Relaxed structures: amorphous SiO2/HfO2 with an oxide layer of 75% Po and 25% Sr

Each slab has the added oxide between SiO2 below and HfO2 above. Learned potentials melted, quenched and relaxed it. DFT then relaxed only its middle, for up to 12 steps.

A slab (Hf24O110Po6Si24Sr2), relaxed in r2SCAN:
166
Lattice="10.5 0 0 0 10.5 0 0 0 29" pbc="T T F"
O 7.251 0.693 5.018
O 0.292 7.362 5.049
O 4.544 0.043 5.102
O 9.718 9.804 5.134
O 3.735 7.748 5.243
O 1.915 9.595 5.174
O 5.562 2.706 5.492
O 0.119 4.393 5.467
Si 0.486 8.895 5.619
Si 3.477 9.357 5.624
Si 5.759 1.071 5.655
O 9.642 1.796 5.749
O 4.323 5.068 5.749
Si 8.717 0.44 5.75
Si 0.344 5.976 5.946
Si 3.5 6.407 6.205
Si 5.507 4.121 6.364
O 1.92 6.02 6.423
Si 10.071 3.192 6.461
O 6.832 5.11 6.496
O 9.479 6.137 6.875
O 8.721 3.647 7.226
O 8.28 10.356 7.222
O 5.866 0.78 7.252
O 0.529 8.757 7.253
O 3.595 9.379 7.253
Si 8.234 5.179 7.363
O 4.152 6.838 7.632
O 6.113 8.684 7.638
O 0.654 3.058 7.677
O 5.189 3.599 7.872
Si 6.819 10.139 7.905
Si 4.563 8.34 8.057
O 0.574 0.648 8.249
Si 0.458 9.596 8.625
O 7.884 5.85 8.801
Si 0.388 2.074 8.923
O 9.594 9.367 9.426
O 9.39 1.907 9.508
O 6.89 2.732 9.5
Si 5.335 3.225 9.463
O 1.657 8.987 9.51
O 7.128 10.208 9.518
O 4.503 8.632 9.63
O 4.168 2.134 9.956
O 1.509 2.46 10.013
O 9.216 4.214 10.174
Si 8.315 2.861 10.252
Si 8.582 5.69 10.264
Si 8.403 9.774 10.433
O 5.223 4.414 10.571
O 9.84 6.619 10.707
Si 2.797 1.858 10.822
Si 1.874 9.209 11.08
O 2.372 0.302 11.186
Si 4.614 8.336 11.224
O 7.431 5.669 11.377
O 5.107 6.835 11.423
O 8.272 8.478 11.404
O 8.894 0.358 11.52
Si 5.851 5.446 11.691
O 3.049 8.349 11.724
O 7.98 2.693 11.816
Si 9.652 7.74 11.912
O 0.489 8.768 11.87
O 5.463 9.441 12.016
O 2.738 2.676 12.236
Po 1.585 4.445 12.391
Si 8.383 1.373 12.679
O 2.975 5.649 12.961
O 5.763 5.016 13.258
O 9.442 7.016 13.307
O 7.052 0.834 13.409
O 9.641 1.763 13.599
Po 1.321 0.295 13.864
O 6.635 7.682 13.903
Po 6.061 9.587 14.067
O 0.813 4.223 14.152
O 3.128 10.13 14.479
Po 4.394 5.934 14.685
Hf 8.113 6.417 14.766
O 8.563 4.412 14.996
O 1.332 1.741 15.185
O 0.647 9.364 15.177
Hf 10.066 3.038 15.262
O 7.768 9.594 15.348
O 4.047 4.168 15.385
Sr 6.409 3.464 15.833
O 6.228 6.054 16.039
O 9.014 1.444 16.149
O 9.059 7.107 16.224
Si 7.853 0.319 16.373
O 3.035 7.379 16.352
O 6.415 1.062 16.467
Po 2.249 9.273 16.463
Sr 2.742 2.322 17.109
O 0.208 3.123 17.185
O 4.932 3.023 17.898
O 1.089 8.276 17.89
O 8.251 10.411 17.93
O 0.903 0.446 18.072
O 7.866 5.221 18.11
O 4.277 5.472 18.129
O 4.325 0.328 18.179
Hf 9.752 1.641 18.244
O 1.076 5.641 18.243
Hf 6.102 6.457 18.158
O 7.823 2.495 18.328
Po 9.541 6.762 18.28
Hf 6 1.502 18.525
Hf 2.762 6.815 18.495
O 4.771 7.956 18.598
O 7.529 7.821 18.729
O 2.579 3.157 19.388
Hf 0.98 9.635 19.645
Hf 7.902 3.997 19.732
Hf 4.398 4.086 19.657
Hf 0.965 4.268 19.722
Hf 8.125 9.448 19.743
Hf 4.239 9.585 19.713
O 9.851 3.019 19.751
O 9.826 8.349 19.814
O 2.595 8.308 19.851
O 6.14 5.492 20.039
O 9.649 0.361 20.11
O 6.077 2.875 20.126
O 6.224 10.483 20.062
O 9.589 5.493 20.166
O 2.73 5.575 20.215
O 2.628 0.27 20.254
O 0.92 4.373 21.825
O 4.42 4.371 21.823
O 7.917 4.374 21.826
O 0.921 9.624 21.822
O 4.418 9.62 21.823
O 7.917 9.623 21.82
O 0.92 1.65 22.018
O 4.419 1.647 22.018
O 7.918 1.649 22.017
O 0.918 6.898 22.016
O 4.419 6.896 22.017
O 7.918 6.898 22.017
Hf 2.668 0.533 22.309
Hf 6.168 0.533 22.308
Hf 9.669 0.536 22.305
Hf 2.667 5.782 22.306
Hf 6.168 5.782 22.308
Hf 9.668 5.784 22.309
Hf 0.92 3.119 23.409
Hf 4.42 3.117 23.407
Hf 7.919 3.118 23.408
Hf 0.92 8.369 23.405
Hf 4.419 8.366 23.407
Hf 7.919 8.369 23.404
O 2.669 1.968 23.835
O 6.169 1.968 23.834
O 9.669 1.97 23.833
O 2.67 4.41 23.779
O 6.166 4.409 23.781
O 9.668 4.412 23.781
O 2.668 7.218 23.831
O 6.169 7.218 23.833
O 9.669 7.221 23.832
O 2.668 9.659 23.78
O 6.169 9.659 23.779
O 9.668 9.662 23.774

A slab (Hf24O110Po6Si24Sr2), relaxed in r2SCAN:
166
Lattice="10.5 0 0 0 10.5 0 0 0 29" pbc="T T F"
O 6.674 5.241 5.054
O 9.338 4.465 5.194
O 5.724 2.921 5.298
O 8.583 6.984 5.283
O 5.652 0.36 5.427
O 3.814 4.537 5.509
O 0.122 8.522 5.525
O 7.84 9.416 5.522
O 0.932 2.723 5.57
Si 8.158 5.497 5.683
O 5.369 8.294 5.674
O 1.144 0.239 5.768
Si 5.435 4.437 5.753
O 3.397 1.702 5.861
O 3.029 6.829 5.89
Si 9.041 8.372 5.939
Si 5.002 1.686 6.044
Si 0.051 3.935 6.148
Si 6.322 9.556 6.088
Si 1.845 1.586 6.271
O 1.177 5.092 6.37
O 2.973 9.179 6.415
Si 1.333 9.261 6.372
Si 2.759 5.348 6.471
Si 4.019 7.942 6.506
O 5.596 4.886 7.315
O 8.157 5.403 7.311
O 9.838 3.473 7.543
O 5.412 1.902 7.589
O 8.956 8.503 7.561
O 6.14 9.698 7.705
O 1.737 1.59 7.89
O 4.577 7.365 7.942
O 0.969 8.95 7.929
O 3.217 5.222 8.054
Si 8.679 4.283 8.361
Si 4.744 5.787 8.368
O 9.903 0.354 8.623
Si 9.995 9.21 8.574
O 7.448 3.324 8.819
Si 6.207 2.28 8.967
Si 0.806 1.179 9.166
Si 6.275 9.841 9.332
O 6.757 0.875 9.583
O 9.179 5.036 9.643
O 5.022 5.494 9.887
O 5.097 2.881 9.99
O 4.774 9.702 9.974
O 1.738 0.166 10.072
O 0.571 2.51 10.068
O 9.886 8.648 10.075
O 7.292 8.813 10.107
O 2.752 4.064 10.472
Po 2.928 9.098 10.55
Si 4.358 4.166 10.632
Si 1.353 3.523 11.146
Si 8.591 8.349 11.057
Si 9.262 5.237 11.239
O 8.784 6.782 11.416
O 0.32 4.78 11.496
O 8.269 4.315 12.132
O 4.788 4.463 12.139
O 4.735 7.291 12.18
O 3.163 9.766 12.338
O 8.556 9.186 12.427
O 1.696 2.791 12.508
Si 5.055 5.887 12.92
Po 5.147 9.244 13.341
O 6.592 5.839 13.446
Si 7.645 4.593 13.679
Po 10.463 3.044 14.143
Si 8.633 8.94 14.109
O 4.032 5.707 14.168
Po 3.383 2.032 14.357
O 6.916 3.399 14.432
O 9.345 7.53 14.362
O 4.591 0.345 14.527
O 9.062 4.896 14.478
O 6.978 8.866 14.472
O 1.775 7.134 14.7
O 1.469 1.494 14.771
O 1.088 4.504 14.899
O 4.399 8.14 14.936
O 9.375 10.15 14.861
Si 3.272 6.837 15.117
Po 10.479 6.201 15.622
O 9.836 2.315 15.875
O 3.728 2.74 16.134
Sr 5.435 4.666 16.138
Hf 0.276 0.427 16.258
O 7.006 6.58 16.33
O 1.733 9.64 16.364
Hf 6.083 8.337 16.496
O 3.537 6.232 16.564
Sr 7.577 1.958 16.65
O 6.986 10.034 16.905
O 9.805 5.236 17.582
O 1.348 1.261 17.84
O 7.203 4.268 17.823
O 4.5 8.402 17.819
O 9.431 0.502 17.858
O 3.885 0.763 18.1
O 1.737 4.301 18.064
O 9.413 7.992 18.102
Hf 2.683 9.575 18.118
Hf 8.032 6.148 18.21
O 1.799 7.661 18.187
O 6.949 7.923 18.326
Hf 2.847 2.6 18.428
O 4.371 4.269 18.352
Hf 2.809 5.947 18.527
Hf 8.112 9.578 18.588
O 6.53 1.815 18.81
Hf 0.126 4.373 19.522
Hf 0.11 1.035 19.606
Po 6.046 3.92 19.56
O 6.484 6.005 19.636
Hf 0.272 7.838 19.62
O 1.254 9.719 19.55
Hf 5.179 0.683 19.669
Hf 5.392 7.89 19.704
O 1.404 2.639 19.907
O 1.267 6.01 19.934
O 6.552 9.691 19.91
O 9.355 2.693 19.984
O 9.221 6.063 20.015
O 4.085 2.443 20.101
O 3.946 6.439 20.057
O 3.955 9.477 20.091
O 9.346 9.696 20.173
O 5.185 4.371 21.745
O 5.191 0.868 21.75
O 10.443 0.876 21.755
O 10.437 4.385 21.752
O 5.193 7.867 21.753
O 10.445 7.891 21.762
O 2.662 0.875 21.947
O 2.656 4.374 21.938
O 7.909 4.381 21.945
O 7.912 0.875 21.951
O 2.663 7.877 21.95
O 7.915 7.879 21.957
Hf 3.773 2.625 22.227
Hf 9.022 2.63 22.232
Hf 3.776 6.124 22.229
Hf 9.027 6.129 22.241
Hf 3.778 9.625 22.234
Hf 9.031 9.63 22.246
Hf 1.189 0.878 23.34
Hf 6.438 0.873 23.338
Hf 1.188 4.378 23.335
Hf 6.434 4.374 23.333
Hf 1.194 7.879 23.345
Hf 6.439 7.872 23.342
O 5.137 2.624 23.704
O 10.388 2.637 23.706
O 5.141 6.117 23.707
O 10.396 6.133 23.715
O 5.143 9.621 23.711
O 10.394 9.637 23.726
O 2.332 2.629 23.757
O 7.579 2.626 23.757
O 2.338 6.124 23.756
O 7.584 6.122 23.766
O 2.338 9.63 23.762
O 7.584 9.626 23.768

A slab (Hf24O110Po6Si24Sr2), relaxed in r2SCAN:
166
Lattice="10.5 0 0 0 10.5 0 0 0 29" pbc="T T F"
O 9.456 5.36 5.01
O 6.75 5.894 5.031
O 4.896 7.964 5.005
O 4.37 0.25 5.306
O 0.571 7.324 5.306
O 1.628 4.806 5.392
O 2.514 9.02 5.407
O 4.18 5.397 5.464
Si 5.356 6.507 5.625
Si 0.357 5.767 5.745
Si 4.083 9.208 5.73
O 6.089 2.103 5.772
O 3.513 2.834 5.751
Si 8.049 5.33 5.836
O 0.042 10.028 5.76
Si 1.043 8.726 5.966
Si 4.574 1.642 6.124
Si 3.06 4.377 6.064
O 7.927 3.803 6.345
O 8.487 1.21 6.542
Si 7.349 2.369 6.753
Si 9.803 0.37 6.964
O 8.207 6.273 7.157
O 5.62 6.753 7.207
O 4.476 9.098 7.311
O 0.142 5.611 7.366
O 1.114 8.47 7.559
O 4.504 1.344 7.729
O 0.369 1.413 7.668
O 2.906 4.525 7.688
Si 4.758 7.742 8.145
O 9.441 9.755 8.093
O 6.78 2.412 8.289
Si 9.351 6.058 8.271
O 3.315 7.041 8.311
Si 0.017 8.71 8.716
Si 3.174 5.554 8.943
Si 5.522 1.596 8.963
O 9.623 7.435 9.007
Si 0.318 1.911 9.239
O 9.393 2.722 9.236
O 5.572 8.186 9.429
O 1.793 2.592 9.533
O 4.632 5.161 9.547
O 9.122 5.138 9.577
O 6.235 0.332 9.723
O 4.536 2.368 10.021
O 6.906 4.079 9.974
O 0.887 8.984 10.026
Si 8.485 3.752 10.077
O 2.205 5.792 10.272
O 0.065 0.927 10.504
Si 3.004 2.046 10.503
Si 5.8 5.013 10.644
O 2.941 0.438 10.675
O 8.186 9.105 10.898
Si 5.522 7.753 10.969
Si 6.929 10.15 11.019
O 6.493 6.452 11.068
O 4.084 7.235 11.349
Si 2.595 6.693 11.615
Po 1.246 10.114 11.617
O 8.507 3.284 11.653
O 5.861 9.127 11.795
O 9.822 7.12 11.865
O 7.419 0.843 11.96
O 2.758 2.691 11.998
O 5.225 4.408 12.008
O 1.879 8.003 12.229
Si 8.901 8.416 12.218
O 0.39 4.372 12.37
Si 7.887 2.186 12.694
O 2.732 5.702 12.941
O 9.785 9.609 12.9
Po 9.362 5.559 13.132
O 7.898 7.797 13.332
Po 2.058 3.879 13.449
O 6.547 2.703 13.453
Si 5.664 4.096 13.537
O 9.048 1.983 13.79
O 1.011 0.642 14.313
O 6.522 5.223 14.287
O 4.299 3.71 14.352
O 4.436 7.691 14.374
Hf 6.375 8.288 14.547
O 10.352 5.944 14.757
Po 2.505 8.099 14.838
O 6.724 10.12 14.821
Po 9.562 0.28 14.855
Sr 5.254 1.378 15.484
O 3.209 9.829 15.66
Sr 4.831 5.598 16.091
O 0.365 9.194 16.125
O 6.727 7.444 16.232
Hf 1.763 0.613 16.265
O 10.382 1.642 16.395
O 2.694 6.911 16.436
O 6.804 2.962 16.584
O 3.052 2.061 16.695
Po 8.192 4.634 16.763
O 8.992 6.469 17.734
Hf 10.075 8.137 17.691
O 6.642 5.272 17.828
O 8.333 9.005 17.886
O 5.3 1.004 18.03
O 1.243 0.355 18.189
O 3.609 4.839 18.193
O 5.005 7.13 18.239
O 8.409 1.04 18.301
Hf 7.011 7.432 18.289
O 8.808 3.551 18.36
Hf 10.286 2.045 18.453
Hf 6.788 2.299 18.507
Hf 3.06 7.101 18.511
Hf 3.275 2.818 18.561
O 1.291 7.942 18.687
O 1.379 3.148 18.774
O 5.287 3.348 19.41
O 3.357 9.099 19.415
O 6.517 9.097 19.551
Hf 5.149 5.327 19.704
O 9.997 8.966 19.724
Hf 8.312 10.145 19.712
Hf 4.923 10.38 19.715
Hf 1.382 9.786 19.839
O 3.349 1.27 20.075
O 6.754 6.433 20.141
O 10.266 0.999 20.188
O 6.74 1.091 20.239
O 3.412 6.303 20.262
O 1.516 5.153 21.84
O 5.023 5.154 21.842
O 8.517 5.15 21.844
O 1.516 10.403 21.84
O 5.026 10.403 21.841
O 8.517 10.401 21.844
O 1.515 2.426 22.033
O 5.018 2.428 22.035
O 8.515 2.426 22.041
O 1.518 7.677 22.032
O 5.02 7.678 22.036
O 8.518 7.676 22.038
Hf 3.268 1.314 22.324
Hf 6.766 1.31 22.329
Hf 10.265 1.311 22.327
Hf 3.268 6.563 22.324
Hf 6.769 6.561 22.328
Hf 10.267 6.562 22.326
Hf 1.517 3.897 23.422
Hf 5.018 3.897 23.424
Hf 8.516 3.897 23.427
Hf 1.519 9.147 23.422
Hf 5.021 9.147 23.425
Hf 8.519 9.146 23.427
O 3.265 2.749 23.848
O 3.266 5.19 23.794
O 6.767 5.187 23.801
O 10.266 5.189 23.798
O 3.268 8 23.849
O 10.271 7.999 23.85
O 3.269 10.44 23.793
O 6.768 10.437 23.803
O 10.268 10.439 23.799
O 6.764 2.747 23.854
O 10.268 2.749 23.851
O 6.769 7.996 23.854

A slab (Hf24O110Po6Si24Sr2), relaxed in r2SCAN:
166
Lattice="10.5 0 0 0 10.5 0 0 0 29" pbc="T T F"
O 3.771 7.743 5.017
O 9.585 5.311 5.12
O 9.465 2.635 5.243
O 9.933 0.17 5.295
O 1.26 6.575 5.294
O 5.697 9.625 5.297
O 1.648 9.165 5.395
O 7.476 1.032 5.658
Si 2.315 7.725 5.713
O 9.752 8.157 5.673
O 6.062 6.858 5.788
Si 5.131 8.196 5.804
Si 10.224 6.617 5.858
Si 9.016 1.282 6.011
O 4.958 1.707 5.994
Si 9.757 3.975 6.048
Si 0.182 9.459 6.011
Si 6.038 0.501 6.12
O 5.662 4.224 6.362
O 0.708 3.971 6.766
Si 4.71 3.021 6.932
O 3.136 3.356 6.96
Si 5.891 5.716 6.962
O 8.655 4.036 7.237
O 2.402 7.455 7.323
O 9.818 6.382 7.43
O 4.741 8.423 7.375
O 9.345 1.273 7.632
O 0.458 9.829 7.587
O 6.136 0.165 7.68
Si 1.774 3.389 7.831
O 4.539 5.926 7.854
O 7.151 5.95 7.951
Si 8.667 5.42 8.071
Si 3.788 7.325 8.13
O 1.317 1.88 8.262
Si 0.189 0.711 8.42
O 5.104 2.772 8.476
Si 5.91 0.101 9.335
O 1.942 4.068 9.292
O 4.246 10.105 9.329
O 7.548 0.901 9.516
O 9.14 5.179 9.602
O 3.543 7.622 9.705
O 6.531 9.206 9.934
O 10.29 0.659 9.972
Si 5.296 2.785 10.085
Po 8.397 2.482 10.189
O 8.653 7.69 10.171
O 6.699 3.563 10.436
Si 3.552 9.152 10.389
O 5.416 1.256 10.533
O 1.982 9.594 10.638
Si 2.456 3.474 10.734
Si 9.37 6.37 10.714
O 4.071 3.599 10.782
O 0.447 6.595 11.034
Si 7.611 8.658 11.014
O 2.045 1.966 11.173
Po 0.952 0.351 11.788
O 1.791 4.435 11.835
O 4.272 8.918 11.833
O 6.711 7.708 12.03
O 8.341 9.706 11.96
O 8.69 5.817 12.058
O 8.812 2.393 12.202
Si 1.317 5.944 12.245
Po 4.774 6.904 12.22
O 2.582 6.767 12.725
O 0.305 5.647 13.518
Sr 6.351 9.932 13.467
O 2.137 10.269 13.513
Si 9.147 5.693 13.607
Si 8.373 2.727 13.738
O 4.877 5.12 13.689
O 4.403 1.217 14.049
O 8.39 4.331 14.063
O 7.105 1.82 14.232
O 5.117 7.559 14.172
Si 2.908 0.76 14.537
O 8.79 6.957 14.548
O 1.898 2.057 14.687
O 9.543 2.181 14.737
Po 2.754 4.248 14.688
Si 5.037 6.111 14.997
Po 9.913 8.658 15.077
O 8.303 9.78 15.053
O 3.527 5.958 15.7
Hf 5.292 1.831 15.811
O 3.998 3.362 15.99
O 6.22 5.686 15.964
O 3.304 0.29 16.067
Hf 8.29 1.123 16.113
O 1.303 4.271 16.133
Hf 0.513 2.423 16.29
O 6.356 0.174 16.381
O 10.312 0.386 16.359
O 6.953 2.807 16.484
O 9.96 8.288 16.989
O 9.35 2.664 17.4
Hf 7.009 4.596 17.446
O 1.654 1.809 17.867
O 4.638 6.909 17.866
O 4.88 1.541 17.973
O 8.353 5.853 17.951
Hf 3.117 0.248 18.139
Po 3.428 5.316 18.077
O 8.298 0.531 18.162
O 5.168 4.338 18.331
Hf 10.216 10.05 18.303
O 1.639 9.524 18.389
Hf 6.353 10.333 18.441
O 4.512 9.449 18.852
O 6.913 8.554 19.067
O 7.07 3.369 19.277
Sr 1.255 7.418 19.444
Hf 8.8 2.35 19.451
Hf 8.448 7.032 19.55
O 9.638 8.649 19.454
O 3.186 3.644 19.622
Hf 5.152 7.594 19.636
Hf 5.111 2.659 19.66
O 10.325 3.525 19.697
Hf 1.506 2.548 19.77
O 10.323 0.926 19.946
O 3.136 1.075 20.038
O 3.387 6.337 20.007
O 6.461 0.984 20.073
O 6.592 6.236 20.132
O 10.045 6.093 20.191
O 1.419 2.148 21.738
O 4.925 2.147 21.732
O 8.424 2.148 21.735
O 1.424 7.399 21.748
O 4.926 7.4 21.748
O 8.428 7.402 21.749
O 1.426 4.873 21.936
O 4.925 4.873 21.931
O 8.425 4.876 21.937
O 1.424 10.121 21.935
O 4.924 10.12 21.935
O 8.424 10.121 21.942
Hf 3.174 0.737 22.218
Hf 6.674 0.736 22.22
Hf 10.173 0.739 22.224
Hf 3.176 5.99 22.229
Hf 6.675 5.991 22.228
Hf 10.175 5.991 22.23
Hf 1.424 3.402 23.322
Hf 4.924 3.4 23.317
Hf 8.422 3.4 23.32
Hf 1.424 8.655 23.331
Hf 4.923 8.655 23.332
Hf 8.424 8.653 23.335
O 3.175 2.109 23.687
O 6.673 2.106 23.689
O 10.171 2.108 23.695
O 3.176 4.549 23.75
O 6.672 4.548 23.749
O 3.174 7.361 23.702
O 6.676 7.358 23.704
O 10.177 7.361 23.705
O 10.174 4.549 23.75
O 3.174 9.804 23.753
O 6.671 9.802 23.756
O 10.175 9.804 23.756

A slab (Hf24O110Po6Si24Sr2), relaxed in r2SCAN:
166
Lattice="10.5 0 0 0 10.5 0 0 0 30" pbc="T T F"
O 0.125 0.099 5.473
O 0.422 7.996 5.53
O 2.744 9.601 5.68
O 8.546 9.056 5.776
O 8.246 1.367 5.897
Si 1.164 9.407 5.938
O 8.871 6.288 6.04
O 7.656 3.997 6.081
Si 9.131 0.048 6.179
Si 9.46 7.758 6.26
O 4.395 0.877 6.629
O 6.388 6.367 6.617
O 4.925 8.612 6.694
Si 7.702 5.45 6.816
Si 7.792 2.586 6.887
Si 3.871 9.848 6.864
O 3.899 6.18 7.337
O 3.931 3.467 7.441
Si 5.206 7.167 7.377
O 6.352 2.299 7.54
O 1.158 9.436 7.55
Si 4.771 2.083 7.673
O 9.299 10.493 7.809
O 9.624 7.905 7.896
O 8.867 2.793 8.098
Si 3.706 4.853 8.273
O 7.91 5.144 8.421
Si 10.282 9.322 8.356
O 3.472 9.816 8.452
O 5.641 7.363 8.942
O 2.251 5.004 8.971
O 4.45 1.598 9.186
Si 8.786 3.986 9.209
O 10.288 4.485 9.418
O 4.75 4.993 9.509
Si 4.081 0.119 9.719
O 0.092 9.691 9.877
Si 1.046 5.264 10.025
Si 5.014 6.462 10.16
O 0.546 6.827 10.245
O 5.33 9.77 10.408
O 8.245 3.363 10.582
O 2.895 0.465 10.747
O 3.631 7.167 10.754
O 9.377 1.021 11.372
O 5.997 6.222 11.423
Si 10.194 10.127 11.368
O 1.339 4.724 11.551
Si 8.786 2.485 11.847
Si 0.077 7.265 11.757
O 9.676 8.637 11.927
Si 5.894 9.811 11.947
Si 2.597 0.089 12.268
Si 3.09 7.576 12.26
O 0.983 10.365 12.315
O 9.788 6.018 12.436
O 5.036 0.561 12.542
O 1.509 7.407 12.54
O 3.32 9.158 12.536
O 7.269 10.478 12.476
O 9.955 3.292 12.626
O 7.515 2.425 12.82
Si 0.24 4.699 12.804
O 5.99 8.391 12.773
Si 5.683 6.776 12.92
Si 6.307 1.411 13.249
O 4.076 6.716 13.231
O 2.779 1.183 13.437
O 5.185 2.689 13.569
O 2.774 3.803 13.697
Si 3.637 2.469 13.958
O 6.566 6.145 14.097
O 0.581 4.964 14.38
Sr 7.718 9.235 14.716
O 6.504 0.86 14.79
O 2.552 8.345 15.149
Po 0.796 9.545 15.13
O 9.848 8.186 15.211
O 9.523 0.635 15.285
O 3.56 2.398 15.611
Po 6.3 4.554 15.606
O 8.348 3.898 15.655
Po 2.183 4.202 15.672
O 3.98 5.385 15.866
Sr 9.566 6.033 16.319
Po 5.193 0.821 16.477
Po 9.153 2.079 16.619
Po 3.326 7.302 16.702
O 0.571 2.756 16.766
O 6.807 5.996 16.873
O 1.591 6.231 16.914
O 6.449 9.769 16.913
O 6.258 2.504 16.964
O 1.137 9.731 17.024
O 5.077 0.848 18.634
O 10.298 0.949 18.674
O 10.385 4.54 18.683
O 5.201 7.811 18.68
O 2.555 7.882 18.711
O 2.34 0.948 18.834
O 2.417 4.323 18.775
O 7.699 4.29 18.829
O 5.193 4.397 18.751
O 0.001 7.818 18.786
O 7.731 7.859 18.806
O 7.602 0.906 18.856
Hf 1.1 2.656 19.047
Hf 6.459 9.528 19.034
Hf 1.065 9.703 19.028
Hf 6.375 2.678 19.136
Hf 6.424 6.092 19.05
Hf 1.129 6.111 19.157
Hf 3.726 0.862 20.3
Hf 8.999 0.9 20.324
Hf 3.8 4.364 20.285
Hf 9.053 4.409 20.327
Hf 3.875 7.882 20.326
Hf 9.082 7.877 20.322
O 4.904 2.581 20.52
O 10.189 2.672 20.49
O 4.946 6.129 20.535
O 4.954 9.635 20.463
O 10.162 9.672 20.497
O 10.202 6.128 20.64
O 2.381 2.639 20.748
O 2.424 6.143 20.726
O 7.656 6.112 20.729
O 2.403 9.597 20.699
O 7.665 9.612 20.745
O 7.656 2.631 20.791
O 3.549 0.874 22.425
O 8.801 0.875 22.437
O 3.549 4.381 22.43
O 8.8 4.378 22.438
O 3.548 7.874 22.427
O 8.801 7.872 22.437
O 1.022 0.874 22.623
O 6.273 0.875 22.627
O 1.019 4.378 22.617
O 6.274 4.376 22.627
O 1.018 7.872 22.623
O 6.273 7.876 22.63
Hf 2.138 2.627 22.905
Hf 7.391 2.625 22.918
Hf 2.139 6.125 22.91
Hf 7.391 6.127 22.921
Hf 2.137 9.623 22.907
Hf 7.389 9.626 22.919
Hf 4.799 0.874 24.012
Hf 10.056 0.874 24.018
Hf 4.803 4.376 24.015
Hf 10.057 4.375 24.019
Hf 4.798 7.875 24.015
Hf 10.054 7.873 24.021
O 0.703 2.627 24.434
O 3.506 2.626 24.379
O 5.947 2.625 24.439
O 8.761 2.625 24.392
O 0.703 6.12 24.441
O 3.505 6.134 24.388
O 5.947 6.124 24.443
O 8.758 6.131 24.398
O 0.704 9.622 24.44
O 3.506 9.627 24.38
O 5.947 9.626 24.443
O 8.762 9.627 24.39
